Relaxed crystal structures

LuAl3O6 (P4/nmm), relaxed in r2SCAN:
{"group": "P4/nmm", "origin": 2, "cell": {"a": 3.517, "c": 19.319}, "sites": [["Lu", "2c", 0.25, 0.25, 0.19], ["Al", "2c", 0.25, 0.25, 0.5372], ["Al", "2c", 0.25, 0.25, 0.7102], ["Al", "2c", 0.25, 0.25, 0.9613], ["O", "2a", 0.75, 0.25, 0], ["O", "2b", 0.75, 0.25, 0.5], ["O", "2c", 0.25, 0.25, 0.6238], ["O", "2c", 0.25, 0.25, 0.8734], ["O", "4f", 0.75, 0.25, 0.252]]}

LuAl3O6 (Pna21), relaxed in r2SCAN:
{"group": "Pna2_1", "cell": {"a": 5.04, "b": 8.412, "c": 9.523}, "sites": [["Al", "4a", 0.2283, 0.1432, 0.575], ["Lu", "4a", 0.6633, 0.0776, 0.8], ["Al", "4a", 0.1124, 0.1501, 0.0308], ["Al", "4a", 0.8136, 0.1645, 0.3145], ["O", "4a", 0.9833, 0.3352, 0.4225], ["O", "4a", 0.5077, 0.4768, 0.4491], ["O", "4a", 0.6752, 0.0182, 0.19], ["O", "4a", 0.1392, 0.1606, 0.2135], ["O", "4a", 0.9392, 0.2133, 0.6706], ["O", "4a", 0.4096, 0.2043, 0.9538]]}

LuAl3O6 (C2/c), relaxed in r2SCAN:
{"group": "C2/c", "cell": {"a": 9.784, "b": 8.463, "c": 5.2, "beta": 103.23}, "sites": [["Lu", "4e", 0, 0.3146, 0.25], ["Al", "4e", 0, 0.9123, 0.25], ["Al", "8f", 0.2873, 0.101, 0.2161], ["O", "8f", 0.1026, 0.0889, 0.1191], ["O", "8f", 0.3773, 0.2687, 0.3553], ["O", "8f", 0.3598, 0.0426, 0.9539]]}

LuAl3O6 (Iba2), relaxed in r2SCAN:
{"group": "Iba2", "cell": {"a": 11.58, "b": 11.922, "c": 12.065}, "sites": [["Al", "8c", 0.1403, 0.7202, 0.223], ["Lu", "8c", 0.252, 0.8705, 0.0183], ["Lu", "4a", 0, 0, 0.1537], ["Lu", "4b", 0, 0.5, 0.8943], ["Al", "8c", 0.0023, 0.7462, 0.015], ["Al", "8c", 0.2479, 0.0012, 0.266], ["Al", "8c", 0.3782, 0.7561, 0.2702], ["Al", "8c", 0.2444, 0.1182, 0.0113], ["Al", "4a", 0, 0, 0.4014], ["Al", "4b", 0, 0.5, 0.6411], ["O", "8c", 0.9965, 0.7881, 0.1849], ["O", "8c", 0.1529, 0.7095, 0.0715], ["O", "8c", 0.053, 0.8959, 0.9944], ["O", "8c", 0.8035, 0.9709, 0.1174], ["O", "8c", 0.0985, 0.56, 0.234], ["O", "8c", 0.2352, 0.839, 0.8051], ["O", "8c", 0.0417, 0.6878, 0.8779], ["O", "8c", 0.8548, 0.7803, 0.9794], ["O", "8c", 0.9449, 0.5986, 0.0496], ["O", "8c", 0.1997, 0.5221, 0.9145], ["O", "8c", 0.8964, 0.9689, 0.8037], ["O", "8c", 0.7695, 0.6534, 0.211]]}

LuAl3O6 (Pna21), relaxed in r2SCAN:
{"group": "Pna2_1", "cell": {"a": 4.979, "b": 8.768, "c": 9.491}, "sites": [["Lu", "4a", 0.1886, 0.1372, 0.565], ["Al", "4a", 0.6791, 0.0232, 0.7802], ["Al", "4a", 0.1749, 0.1592, -0.0273], ["Al", "4a", 0.8024, 0.1699, 0.2752], ["O", "4a", 0.9713, 0.3154, 0.386], ["O", "4a", 0.5051, 0.503, 0.393], ["O", "4a", 0.6287, 0.0201, 0.1916], ["O", "4a", 0.1315, 0.1614, 0.1645], ["O", "4a", 0.8026, 0.1543, 0.6545], ["O", "4a", 0.5165, 0.1653, 0.9176]]}

LuAl3O6 (Pbca), relaxed in r2SCAN:
{"group": "Pbca", "cell": {"a": 18.931, "b": 8.591, "c": 5.324}, "sites": [["Al", "8c", 0.3764, 0.6614, 0.8651], ["Lu", "8c", 0.3844, 0.4507, 0.3665], ["Al", "8c", 0.267, 0.3493, 0.0365], ["Al", "8c", 0.4778, 0.3468, 0.8142], ["O", "8c", 0.1728, 0.3407, 0.0402], ["O", "8c", 0.3196, 0.5163, 0.0166], ["O", "8c", 0.2975, 0.2078, 0.8326], ["O", "8c", 0.5705, 0.3334, 0.816], ["O", "8c", 0.4425, 0.5239, 0.7209], ["O", "8c", 0.4392, 0.2227, 0.5894]]}

LuAl3O6 (P42/nmc), relaxed in r2SCAN:
{"group": "P4_2/nmc", "origin": 2, "cell": {"a": 7.132, "c": 7.243}, "sites": [["Lu", "4d", 0.25, 0.25, 0.2185], ["Al", "2a", 0.75, 0.25, 0.75], ["Al", "2b", 0.75, 0.25, 0.25], ["Al", "8e", 0, 0, 0], ["O", "8g", 0.25, 0.0652, 0.9636], ["O", "8g", 0.25, 0.5546, 0.5902], ["O", "8f", 0.4327, 0.5673, 0.25]]}

LuAl3O6 (Pnma), relaxed in r2SCAN:
{"group": "Pnma", "cell": {"a": 8.783, "b": 8.362, "c": 10.317}, "sites": [["Lu", "8d", 0.7589, 0.5548, 0.6578], ["Al", "4c", 0.4115, 0.25, 0.0984], ["Al", "8d", 0.4164, 0.5873, 0.1027], ["Al", "4c", 0.4468, 0.25, 0.6303], ["Al", "8d", 0.4383, 0.5856, 0.6069], ["O", "4c", 0.203, 0.25, 0.1638], ["O", "8d", 0.2009, 0.5777, 0.1529], ["O", "4c", 0.1196, 0.25, 0.4684], ["O", "8d", 0.1157, 0.581, 0.4827], ["O", "4c", 0.5303, 0.25, 0.7921], ["O", "8d", 0.5282, 0.5808, 0.7837], ["O", "4c", 0.4144, 0.25, 0.4249], ["O", "8d", 0.4221, 0.5835, 0.4278]]}

LuAl3O6 (P21/c), no spin, relaxed in r2SCAN:
{"group": "P2_1/n", "cell": {"a": 10.243, "b": 8.807, "c": 8.412, "beta": 90.08}, "sites": [["Lu", "4e", 0.655, 0.7582, 0.2745], ["Lu", "4e", 0.6593, 0.758, 0.8941], ["Al", "4e", 0.104, 0.4189, 0.2478], ["Al", "4e", 0.1044, 0.4179, 0.5817], ["Al", "4e", 0.0969, 0.4094, 0.9182], ["Al", "4e", 0.6078, 0.4369, 0.2494], ["Al", "4e", 0.6147, 0.457, 0.5844], ["Al", "4e", 0.6215, 0.4308, 0.9167], ["O", "4e", 0.1528, 0.2013, 0.2449], ["O", "4e", 0.1549, 0.2034, 0.5872], ["O", "4e", 0.1649, 0.2021, 0.9134], ["O", "4e", 0.4823, 0.1155, 0.2453], ["O", "4e", 0.4791, 0.113, 0.5862], ["O", "4e", 0.4731, 0.12, 0.9169], ["O", "4e", 0.7828, 0.528, 0.2498], ["O", "4e", 0.7898, 0.5192, 0.5853], ["O", "4e", 0.7827, 0.5392, 0.9173], ["O", "4e", 0.428, 0.4207, 0.244], ["O", "4e", 0.4307, 0.4231, 0.587], ["O", "4e", 0.4277, 0.4133, 0.9171]]}

LuAl3O6 (P21/c), relaxed in r2SCAN:
{"group": "P2_1/n", "cell": {"a": 9.251, "b": 10.244, "c": 8.411, "beta": 107.84}, "sites": [["Lu", "4e", 0.7579, 0.6567, 0.812], ["Lu", "4e", 0.7584, 0.6577, 0.1922], ["Al", "4e", 0.4162, 0.105, 0.3904], ["Al", "4e", 0.4205, 0.1032, 0.7254], ["Al", "4e", 0.4095, 0.0971, 0.0514], ["Al", "4e", 0.4558, 0.6151, 0.4019], ["Al", "4e", 0.438, 0.6069, 0.7302], ["Al", "4e", 0.4304, 0.6217, 0.0596], ["O", "4e", 0.2033, 0.1558, 0.3137], ["O", "4e", 0.2018, 0.1521, 0.6554], ["O", "4e", 0.2014, 0.1645, 0.9832], ["O", "4e", 0.1158, 0.4823, 0.2845], ["O", "4e", 0.1133, 0.4792, 0.6244], ["O", "4e", 0.1195, 0.4731, 0.9573], ["O", "4e", 0.5184, 0.7901, 0.4205], ["O", "4e", 0.5287, 0.7827, 0.76], ["O", "4e", 0.5395, 0.7826, 0.0959], ["O", "4e", 0.4231, 0.4311, 0.387], ["O", "4e", 0.4216, 0.427, 0.7296], ["O", "4e", 0.4123, 0.4281, 0.0533]]}

LuAl3O6 (Cmcm), relaxed in r2SCAN:
{"group": "Cmcm", "cell": {"a": 8.463, "b": 9.381, "c": 9.589}, "sites": [["Lu", "8g", 0.3076, 0.1135, 0.25], ["Al", "8f", 0, 0.3545, 0.0799], ["Al", "16h", 0.3385, 0.3671, 0.0689], ["O", "4a", 0, 0, 0], ["O", "8e", 0.3263, 0, 0], ["O", "4c", 0, 0.4472, 0.25], ["O", "8g", 0.3315, 0.4275, 0.25], ["O", "8f", 0, 0.2734, 0.6055], ["O", "16h", 0.3314, 0.2647, 0.6032]]}

LuAl3O6 (P63/m), relaxed in r2SCAN:
{"group": "P6_3/m", "cell": {"a": 8.886, "c": 8.442}, "sites": [["Lu", "4f", "2/3", "1/3", 0.5638], ["Lu", "2b", 0, 0, 0], ["Al", "6h", 0.9744, 0.3336, 0.25], ["Al", "12i", 0.9964, 0.3482, 0.5865], ["O", "6h", 0.1268, 0.5995, 0.25], ["O", "12i", 0.1188, 0.6002, 0.5824], ["O", "6h", 0.2986, 0.196, 0.25], ["O", "12i", 0.3004, 0.1932, 0.5804]]}

LuAl3O6 (P212121), relaxed in r2SCAN:
{"group": "P2_12_12_1", "cell": {"a": 8.8, "b": 8.406, "c": 10.24}, "sites": [["Lu", "4a", 0.7569, 0.2737, 0.9055], ["Lu", "4a", 0.7603, 0.8926, 0.9093], ["Al", "4a", 0.4176, 0.2492, 0.3536], ["Al", "4a", 0.4169, 0.5819, 0.3542], ["Al", "4a", 0.4114, 0.9184, 0.3474], ["Al", "4a", 0.436, 0.2508, 0.8573], ["Al", "4a", 0.4582, 0.5828, 0.8635], ["Al", "4a", 0.4306, 0.9163, 0.8725], ["O", "4a", 0.2011, 0.2551, 0.4026], ["O", "4a", 0.2034, 0.5859, 0.4134], ["O", "4a", 0.2026, 0.9122, 0.4064], ["O", "4a", 0.1151, 0.2521, 0.7322], ["O", "4a", 0.1197, 0.5841, 0.7232], ["O", "4a", 0.1148, 0.9154, 0.7288], ["O", "4a", 0.5276, 0.2508, 0.0329], ["O", "4a", 0.5184, 0.5837, 0.039], ["O", "4a", 0.5392, 0.9152, 0.0339], ["O", "4a", 0.4188, 0.2527, 0.6775], ["O", "4a", 0.4165, 0.5835, 0.6761], ["O", "4a", 0.4205, 0.9135, 0.6827]]}

YAl3O6 (C2/c), no spin, relaxed in r2SCAN:
{"group": "C2/c", "cell": {"a": 9.829, "b": 8.524, "c": 5.252, "beta": 104.29}, "sites": [["Y", "4e", 0, 0.318, 0.25], ["Al", "4e", 0, 0.913, 0.25], ["Al", "8f", 0.2859, 0.1011, 0.2155], ["O", "8f", 0.1015, 0.0887, 0.1198], ["O", "8f", 0.3745, 0.2711, 0.3435], ["O", "8f", 0.3601, 0.033, 0.9672]]}

YAl3O6 (P21/c), no spin, relaxed in r2SCAN:
{"group": "P2_1/n", "cell": {"a": 9.331, "b": 10.338, "c": 8.433, "beta": 107.68}, "sites": [["Y", "4e", 0.7575, 0.6568, 0.8095], ["Y", "4e", 0.7585, 0.6578, 0.1947], ["Al", "4e", 0.4172, 0.1045, 0.3912], ["Al", "4e", 0.4212, 0.1027, 0.7258], ["Al", "4e", 0.4104, 0.0975, 0.0515], ["Al", "4e", 0.4545, 0.6145, 0.4016], ["Al", "4e", 0.4374, 0.6056, 0.7296], ["Al", "4e", 0.4304, 0.6202, 0.0594], ["O", "4e", 0.2032, 0.152, 0.3143], ["O", "4e", 0.2017, 0.1481, 0.6551], ["O", "4e", 0.2014, 0.1622, 0.9832], ["O", "4e", 0.114, 0.4841, 0.2848], ["O", "4e", 0.1125, 0.4812, 0.6229], ["O", "4e", 0.1181, 0.4746, 0.9569], ["O", "4e", 0.5191, 0.7898, 0.4205], ["O", "4e", 0.5279, 0.783, 0.7595], ["O", "4e", 0.5373, 0.783, 0.0956], ["O", "4e", 0.4255, 0.4308, 0.3888], ["O", "4e", 0.4245, 0.4271, 0.7295], ["O", "4e", 0.4149, 0.4276, 0.0541]]}

LuAl3O6 (C2/c), relaxed in r2SCAN+rVV10:
{"group": "C2/c", "cell": {"a": 9.767, "b": 8.427, "c": 5.188, "beta": 103.19}, "sites": [["Lu", "4e", 0, 0.316, 0.25], ["Al", "4e", 0, 0.9128, 0.25], ["Al", "8f", 0.2867, 0.1015, 0.2181], ["O", "8f", 0.1023, 0.0895, 0.1192], ["O", "8f", 0.3766, 0.2699, 0.3562], ["O", "8f", 0.3603, 0.0418, 0.9573]]}

LuAl3O6 (P21/c), relaxed in r2SCAN+rVV10:
{"group": "P2_1/n", "cell": {"a": 9.228, "b": 10.223, "c": 8.397, "beta": 107.84}, "sites": [["Lu", "4e", 0.7579, 0.6568, 0.8123], ["Lu", "4e", 0.7585, 0.6577, 0.192], ["Al", "4e", 0.4161, 0.1051, 0.3904], ["Al", "4e", 0.4204, 0.1033, 0.7255], ["Al", "4e", 0.4096, 0.0971, 0.0514], ["Al", "4e", 0.4558, 0.6151, 0.4019], ["Al", "4e", 0.4379, 0.6068, 0.73], ["Al", "4e", 0.4302, 0.6218, 0.0595], ["O", "4e", 0.2035, 0.1558, 0.3138], ["O", "4e", 0.2022, 0.1521, 0.6555], ["O", "4e", 0.2015, 0.1646, 0.9834], ["O", "4e", 0.116, 0.4822, 0.2847], ["O", "4e", 0.1136, 0.4791, 0.6243], ["O", "4e", 0.1197, 0.4729, 0.9573], ["O", "4e", 0.5184, 0.79, 0.4205], ["O", "4e", 0.5284, 0.7825, 0.76], ["O", "4e", 0.5391, 0.7825, 0.0956], ["O", "4e", 0.4227, 0.4311, 0.387], ["O", "4e", 0.4214, 0.4269, 0.7294], ["O", "4e", 0.4122, 0.4281, 0.0532]]}

LuAl3O6 (Pca21), relaxed in r2SCAN:
{"group": "Pca2_1", "cell": {"a": 5.117, "b": 8.425, "c": 19.081}, "sites": [["Al", "4a", 0.9233, 0.9175, 0], ["Lu", "4a", 0.9353, 0.3212, 0.9979], ["Al", "4a", 0.3313, 0.8949, 0.1325], ["Al", "4a", 0.9947, 0.5997, 0.1079], ["O", "4a", 0.0818, 0.0856, 0.054], ["O", "4a", 0.6075, 0.2239, 0.0674], ["O", "4a", 0.7068, 0.5383, 0.0676], ["O", "4a", 0.4309, 0.7285, 0.1842], ["O", "4a", 0.9609, 0.5891, 0.1984], ["O", "4a", 0.0435, 0.9639, 0.179], ["Al", "4a", 0.7798, 0.4097, 0.2499], ["Lu", "4a", 0.7729, 0.82, 0.2428], ["Al", "4a", 0.6307, 0.6049, 0.3909], ["Al", "4a", 0.2303, 0.8997, 0.3558], ["O", "4a", 0.605, 0.5897, 0.2997], ["O", "4a", 0.7224, 0.7659, 0.443], ["O", "4a", 0.3386, 0.5395, 0.4286], ["O", "4a", 0.2496, 0.9103, 0.4487], ["O", "4a", 0.1159, 0.734, 0.3117], ["O", "4a", 0.5386, 0.9449, 0.3228]]}
